Relaxed structures: amorphous Zr38Ti9Te53 oxide

A learned potential made each cell by melting and quenching, and DFT then relaxed it at 0 K.

A cell of the glass, with its volume free (O68Te18Ti3Zr13), relaxed in r2SCAN+rVV10:
102
Lattice="11.5425 0 0 0 11.5425 0 0 0 11.5425" pbc="T T T"
O 1.546 10.32 0.319
O 4.875 5.349 0.449
O 5.104 0.443 0.511
O 1.081 1.252 0.475
O 2.592 4.2 0.592
O 0.453 7.184 0.576
O 10.124 10.883 0.677
Zr 2.089 8.416 0.78
O 7.51 11.195 1.232
O 6.395 7.99 1.53
O 3.742 9.549 1.591
Te 2.161 0.311 1.705
Zr 5.725 10.196 1.729
Te 6.017 1.91 1.825
O 9.189 2.609 1.916
O 3.539 7.076 1.944
O 4.588 3.062 2.1
Te 0.679 3.25 2.069
Zr 3.735 5.029 2.282
Te 9.132 11.166 2.27
O 10.207 5.781 2.612
Te 7.275 6.69 2.638
O 8.798 9.34 2.623
O 0.732 11.253 2.734
O 1.964 2.073 2.777
O 1.595 4.734 2.824
O 1.532 8.52 2.808
O 5.492 0.475 2.983
O 5.733 5.775 3.168
Ti 3.661 8.709 3.352
O 5.317 9.312 3.525
O 6.994 2.411 3.57
O 11.178 3.045 3.728
Te 8.977 3.159 3.651
Te 11.484 6.511 3.71
Zr 0.641 9.728 4.155
O 2.803 10.207 4.223
O 7.557 7.541 4.271
O 10.546 8.066 4.35
O 10.323 10.637 4.25
O 3.652 4.816 4.382
O 7.614 10.947 4.366
O 9.108 1.591 4.733
O 3.784 7.535 4.828
Zr 8.678 9.266 4.755
Zr 6.471 0.89 5.035
O 4.241 1.56 5.1
O 11.14 5.302 5.301
Te 4.628 6.006 5.473
Te 0.812 3.848 5.619
O 0.883 11.412 5.636
Zr 3.018 11.496 5.722
Zr 10.488 0.495 5.776
O 1.076 8.654 5.907
O 5.087 10.941 5.984
O 6.103 2.896 6.156
O 11.168 2.54 6.338
Te 4.156 2.88 6.496
O 7.271 9.307 6.472
O 9.594 10.277 6.533
O 3.353 5.879 6.857
O 7.288 0.738 6.985
O 2.544 1.635 7.003
Te 5.454 9.3 7.018
O 8.664 3.371 7.212
O 1.023 4.495 7.39
O 2.837 10.269 7.354
O 5.943 7.135 7.621
Te 1.143 9.4 7.604
O 9.875 0.908 7.788
Zr 8.214 10.697 7.938
Zr 6.846 2.518 8.118
O 4.728 2.103 8.151
Te 10.117 2.762 8.234
Zr 2.086 5.876 8.433
O 1.81 7.859 8.399
O 6.09 10.238 8.543
O 6.323 4.486 8.646
Te 7.179 6.183 8.634
Ti 2.663 1.205 8.893
O 8.61 8.766 8.86
O 1.09 0.348 9.117
O 8.493 2.673 9.529
O 3.534 5.218 9.629
O 3.772 11.538 9.712
O 6.638 1.087 9.809
O 2.541 2.72 9.836
O 0.509 5.636 9.786
O 8.699 11.107 9.941
O 10.991 9.464 10.103
O 6.535 6.824 10.265
Ti 5.394 11.219 10.342
O 10.413 1.515 10.508
O 9.673 6.922 10.572
Te 9.266 8.913 10.601
Te 3.904 3.828 10.824
O 3.284 7.823 10.849
Zr 0.075 11.396 10.802
Te 8.535 1.256 10.88
O 5.647 9.589 11.208
Te 11.034 5.826 11.311
Zr 5.039 7.349 11.534

A cell of the glass, with its volume free (O68Te18Ti3Zr13), relaxed in r2SCAN+rVV10:
102
Lattice="11.3252 0 0 0 11.3252 0 0 0 11.3252" pbc="T T T"
O 3.726 3.027 0.106
O 10.447 2.963 0.112
O 0.395 7.926 0.051
Te 2.034 1.781 0.315
O 8.012 2.012 0.603
O 2.057 5.146 0.663
O 3.384 0.631 0.85
O 5.828 10.464 0.836
O 0.747 0.237 0.89
O 8.475 4.49 1.242
O 5.103 4.879 1.188
Te 10.272 7.665 1.517
Te 3.207 7.773 1.582
Ti 9.73 2.89 1.747
O 2.474 9.501 1.663
O 10.862 9.453 1.732
O 5.621 1.502 1.919
O 2.103 2.745 2.002
Te 7.44 0.987 2.058
O 0.031 6.273 2.074
Zr 4.339 3.104 2.169
Zr 6.915 5.264 2.236
O 9.954 1.143 2.379
Zr 4.124 10.879 2.363
O 7.047 7.241 2.494
O 4.689 8.633 2.468
Zr 1.41 4.824 2.637
O 11.042 3.667 2.679
Zr 0.015 11.074 2.897
O 2.454 6.862 3.023
O 7.857 2.506 3.157
O 1.942 0.351 3.253
O 5.703 4.086 3.453
O 3.216 4.345 3.519
O 9.75 7.671 3.517
O 6.001 10.678 3.667
O 4.021 1.546 3.81
Zr 6.217 8.299 3.981
O 9.585 10.36 4.066
O 7.829 5.201 4.239
O 0.706 9.503 4.289
Te 9.821 5.111 4.368
O 3.694 10.233 4.398
Te 2.142 1.71 4.56
O 5.196 6.791 4.642
O 0.7 4.836 4.7
O 0.059 1.052 4.772
Ti 4.21 5.23 4.881
Te 9.517 1.389 5.143
O 9.426 3.337 5.131
Zr 6.929 3.444 5.068
Te 2.149 8.591 5.095
Te 9.859 8.785 5.051
O 7.917 8.546 5.34
Te 5.111 11.165 5.338
O 0.743 7.353 5.589
O 6.952 1.518 5.65
O 5.091 4.041 5.912
O 5.712 9.455 5.943
O 2.863 5.663 5.989
O 2.603 0.752 6.123
O 10.065 5.804 6.101
Te 0.862 5.61 6.455
O 2.029 9.366 6.796
O 0.718 3.349 6.947
O 9.505 1.469 7.02
O 7.503 3.687 6.996
Zr 7.146 9.067 7.456
Te 3.698 2.783 7.619
O 7.655 11.016 7.583
Zr 7.254 1.869 7.801
O 5.203 1.703 7.852
O 0.09 11.282 7.913
O 7.963 7.116 7.953
O 9.345 9.106 8.025
Zr 2.037 11.088 7.97
O 5.491 7.945 8.066
O 4.053 10.312 8.301
Te 0.148 2.837 8.642
Zr 9.571 11.141 8.631
O 2.599 1.647 8.741
Te 6.655 5.255 8.716
O 10.98 6.768 8.694
Te 3.844 8.515 8.725
O 4.165 4.118 8.846
O 9.991 3.943 8.899
Te 9.343 7.52 9.205
O 8.641 1.536 9.371
O 6.791 3.42 9.455
O 1.333 4.115 9.543
O 7.101 9.548 9.677
O 8.203 5.484 9.868
O 2.461 6.406 9.881
O 1.734 10.147 9.857
O 5.553 5.973 10.135
O 10.311 10.303 10.348
Zr 8.66 3.417 10.424
Te 0.8 5.795 10.499
O 4.457 8.721 10.586
Zr 3.899 4.912 10.699
Te 6.273 8.919 11.219
Ti 0.538 9.946 11.165

A cell of the glass, with its volume free (O68Te18Ti3Zr13), relaxed in r2SCAN+rVV10:
102
Lattice="11.4719 0 0 0 11.4719 0 0 0 11.4719" pbc="T T T"
O 1.259 0.362 0.158
O 4.327 3.659 0.401
O 1.118 3.309 0.541
O 7.302 4.091 0.583
O 10.36 1.392 0.835
Te 11.108 11.163 0.936
Te 4.132 1.896 0.963
O 6.022 1.649 1.331
Te 4.557 9.037 1.693
Zr 4.402 5.506 1.842
O 3.517 7.437 1.795
Te 7.217 3.073 2.117
O 0.909 8.842 2.128
O 6.158 6.604 2.228
O 10.738 4.343 2.327
O 3.29 10.316 2.28
Te 0.91 3.387 2.447
Te 7.985 6.775 2.359
O 2.421 4.653 2.463
Te 0.78 7.019 2.461
O 0.158 11.434 2.74
O 5.693 3.918 2.828
O 8.153 5.059 3.378
O 10.644 6.97 3.515
O 5.165 8.889 3.507
Zr 1.675 10.25 3.572
O 7.933 8.071 3.716
O 4.343 5.625 4.004
O 1.845 6.882 4.014
Te 4.111 1.276 4.218
O 2.393 0.545 4.311
O 0.698 4.432 4.346
O 9.375 10.208 4.304
Te 9.784 0.567 4.432
Zr 10.163 4.95 4.37
O 3.508 3.001 4.493
O 0.405 9.071 4.769
O 9.551 3.044 4.947
Zr 2.662 4.857 4.881
O 6.649 10.94 4.933
O 6.387 2.484 4.978
Zr 5.867 4.56 4.995
O 2.871 9.259 4.966
Zr 6.365 8.958 5.053
Zr 9.908 8.541 5.337
O 9.208 6.531 5.497
O 11.238 0.383 5.564
O 6.26 6.725 5.698
Ti 1.64 7.969 5.677
O 4.563 0.792 5.965
O 8.687 0.887 6.049
Ti 6.709 0.953 5.961
O 7.564 4.661 6.222
O 4.415 4.63 6.389
O 2.18 6.236 6.382
O 7.995 8.544 6.36
O 10.586 4.662 6.503
O 4.977 9.348 6.632
O 1.752 3.747 6.747
O 0.004 7.401 6.7
Te 3.4 10.331 6.745
Te 7.81 6.524 6.828
Te 9.375 3.202 6.867
O 10.356 9.666 7.033
O 2.196 8.807 7.324
O 10.787 2.178 7.57
Zr 10.616 0.136 7.658
O 6.347 1.05 7.713
Te 4.257 6.31 7.694
Zr 0.663 5.485 7.769
Te 2.635 3.172 8.315
Zr 0.196 8.718 8.396
O 0.843 10.767 8.44
O 8.695 11.352 8.503
O 5.753 5.647 8.601
O 3.908 11.103 8.649
O 3.078 5.146 8.7
O 10.284 5.633 8.798
O 1.13 6.951 9.106
O 1.048 3.87 9.196
O 3.855 7.676 9.205
Ti 5.384 0.948 9.253
O 1.817 1.541 9.365
O 10.012 8.532 9.62
O 5.55 2.72 9.667
O 10.582 0.661 9.85
O 7.882 5.088 9.754
Te 8.231 8.946 10.041
Zr 2.339 10.997 10.012
O 6.607 0.075 10.185
Te 8.54 0.715 10.179
O 1.315 9.147 10.163
O 9.991 3.405 10.344
Zr 5.958 4.592 10.377
Zr 0.229 2.299 10.517
Te 9.582 5.227 10.469
Te 2.571 7.693 10.562
O 4.01 0.83 10.907
O 8.753 10.508 11.142
O 3.443 9.368 11.194
O 4.963 5.944 11.418
O 8.065 7.819 11.462

A cell of the glass, with its volume free (O68Te18Ti3Zr13), relaxed in r2SCAN+rVV10:
102
Lattice="11.4838 0 0 0 11.4838 0 0 0 11.4838" pbc="T T T"
Te 11.424 3.685 0.119
Te 3.824 4.638 0.234
Ti 4.779 9.44 0.206
O 0.066 0.107 0.35
Te 1.111 10.032 0.376
Te 7.198 4.82 0.542
O 2.823 10.805 0.605
Zr 9.525 0.646 0.686
O 7.382 0.674 0.687
O 10.001 2.645 0.713
O 10.711 7.742 0.788
O 9.175 10.039 1.006
O 6.167 9.781 1.334
O 4.955 0.82 1.554
Te 9.104 8.25 1.592
Te 3.059 1.135 1.786
O 0.57 4.234 1.814
O 3.864 8.558 1.772
O 6.476 4.411 2.168
O 0.856 9.798 2.227
Zr 6.864 11.374 2.549
O 8.849 0.843 2.686
O 0.921 1.46 2.791
O 3.296 2.893 2.814
O 9.141 5.978 2.917
Te 0.386 8.028 3.347
O 10.082 8.588 3.279
O 3.011 11.459 3.309
Te 3.762 9.067 3.56
O 10.278 2.997 3.732
Zr 0.858 3.32 3.729
O 6.292 1.274 3.853
O 5.405 10.006 3.868
O 7.914 10.144 3.994
Te 4.093 4.116 4.128
Te 6.756 8.426 4.139
O 2.33 4.725 4.212
O 4.825 7.571 4.221
Zr 1.064 0.093 4.263
Te 8.356 5.048 4.28
Te 9.189 1.706 4.503
O 0.751 9.48 4.527
O 10.325 0.117 4.779
O 7.166 6.376 5.003
O 0.444 7.209 5.163
O 1.182 1.837 5.303
O 4.284 2.744 5.349
O 0.203 4.207 5.6
Zr 6.011 1.475 5.754
O 9.384 5.572 5.838
O 9.335 8.381 5.895
Zr 9.016 10.322 5.909
O 2.193 10.913 5.945
O 6.783 8.7 5.982
O 7.499 0.193 6.296
O 3.709 5.472 6.309
O 9.886 2.141 6.445
O 3.391 8.469 6.367
Zr 1.364 8.844 6.439
O 6.836 3.199 6.548
Zr 11.343 5.896 6.693
O 4.603 0.49 6.817
Te 4.579 7.082 6.834
Zr 8.22 7.124 6.905
O 11.113 9.854 6.969
Zr 0.315 2.743 7.108
Ti 2.57 0.806 7.161
O 2.489 2.712 7.46
O 1.244 7.152 7.56
O 0.841 0.76 7.745
O 6.782 5.756 7.733
O 9.493 11.284 7.877
O 0.824 4.591 8.031
Zr 2.921 4.575 8.105
O 9.896 6.506 8.177
Te 6.655 3.977 8.259
O 7.666 8.484 8.353
Te 9.024 1.579 8.468
O 4.823 3.903 8.46
O 3.691 6.743 8.518
O 1.578 9.463 8.535
Te 5.023 11.157 8.623
Te 11.275 10.537 8.747
O 3.227 0.205 8.843
O 10.593 2.539 8.865
O 5.983 1.266 9.095
Ti 2.291 7.889 9.33
O 10.343 9.019 9.521
Zr 10.499 7.025 10.13
Te 7.673 9.108 10.092
O 9.137 0.728 10.192
O 2.793 4.805 10.188
O 0.991 7.138 10.288
O 5.931 8.481 10.494
O 3.345 8.631 10.559
O 5.068 11.049 10.659
O 8.487 7.566 10.86
O 10.382 5.138 11.036
O 7.092 3.178 11.134
Zr 5.85 1.484 11.223
O 5.502 5.414 11.16
O 4.272 2.862 11.408

A cell of the glass, with its volume free (O66Te18Ti3Zr12), relaxed in r2SCAN+rVV10:
99
Lattice="11.3351 0 0 0 11.3351 0 0 0 11.3351" pbc="T T T"
Te 9 4.506 0.065
O 8.965 7.286 0.2
Te 3.05 1.737 0.304
O 4.116 6.372 0.261
O 6.02 11.222 0.314
Zr 5.109 4.5 0.371
O 8.995 0.571 0.476
Zr 10.984 1.368 0.61
Zr 7.099 1.601 0.627
O 2.283 8.029 0.582
Ti 7.234 7.202 0.686
O 6.887 5.409 0.794
Te 10.696 7.832 0.851
O 0.525 10.776 0.887
O 1.714 5.362 1.12
O 6.899 8.957 1.327
Ti 5.124 9.685 1.256
O 5.443 2.822 1.488
O 1.451 2.296 1.621
Te 3.141 6.835 1.92
O 9.595 9.146 1.865
O 3.957 10.985 2.079
O 10.428 6.378 2.186
O 4.536 8.177 2.213
O 4.316 5.016 2.265
O 7.855 2.049 2.385
O 10.848 1.216 2.71
O 7.424 6.997 2.85
Zr 10.88 10.397 3.026
O 0.438 8.457 3.18
Zr 7.782 9.145 3.195
O 6.223 10.713 3.279
O 3.347 1.889 3.395
Te 1.294 1.92 3.523
Zr 4.944 3.529 3.471
O 8.85 10.832 3.483
O 1.476 0.046 3.838
Te 4.423 0.175 3.835
O 6.696 4.399 3.943
Te 10.839 6.927 3.97
Zr 7.784 1.112 4.094
O 5.688 1.649 4.226
O 9.327 5.348 4.359
O 9.346 7.996 4.38
Te 7.568 5.984 4.473
O 3.734 4.159 4.96
O 6.921 8.779 5.043
O 10.756 10.348 5.045
O 8.871 2.029 5.425
O 2.526 9.449 5.564
O 4.058 6.936 5.71
Zr 1.044 10.743 6.021
O 1.948 1.384 6.079
O 7.485 11.328 6.114
Te 6.256 9.908 6.392
Te 3.511 4.904 6.657
Te 3.334 8.257 6.813
Te 9.536 9.077 6.933
O 10.939 1.029 6.966
O 5.369 4.894 7.103
O 1.796 7.251 7.159
O 0.113 9.202 7.243
Zr 8.796 1.44 7.311
O 7.297 2.795 7.581
O 3.535 3.201 7.626
Te 1.157 1.809 7.744
O 7.079 8.976 7.757
O 5.086 0.91 7.906
Te 9.554 4.842 7.851
O 9.962 3.052 8.134
O 11.305 5.414 8.127
O 9.714 7.559 8.069
O 9.301 10.597 8.079
O 1.585 0.007 8.239
Zr 5.495 2.918 8.293
Te 6.172 6.378 8.74
Zr 0.45 7.503 8.714
O 4.449 7.114 8.786
O 2.231 8.881 9.328
O 7.853 0.738 9.442
Te 5.293 0.026 9.63
O 8.752 5.161 9.571
O 5.651 4.743 9.655
O 2.106 6.305 9.706
O 10.679 0.337 9.982
O 11.148 9.003 10.056
Te 8.999 10.737 10.133
O 3.449 0.207 10.242
O 5.53 1.896 10.203
Zr 1.183 10.51 10.208
O 6.566 7.344 10.336
Ti 3.331 7.813 10.373
O 1.401 1.457 10.66
Te 1.217 4.946 10.714
O 11.091 6.218 10.687
O 3.339 3.471 10.918
O 7.743 3.205 10.954
O 4.515 9.134 10.993
O 10.458 3.27 11.29
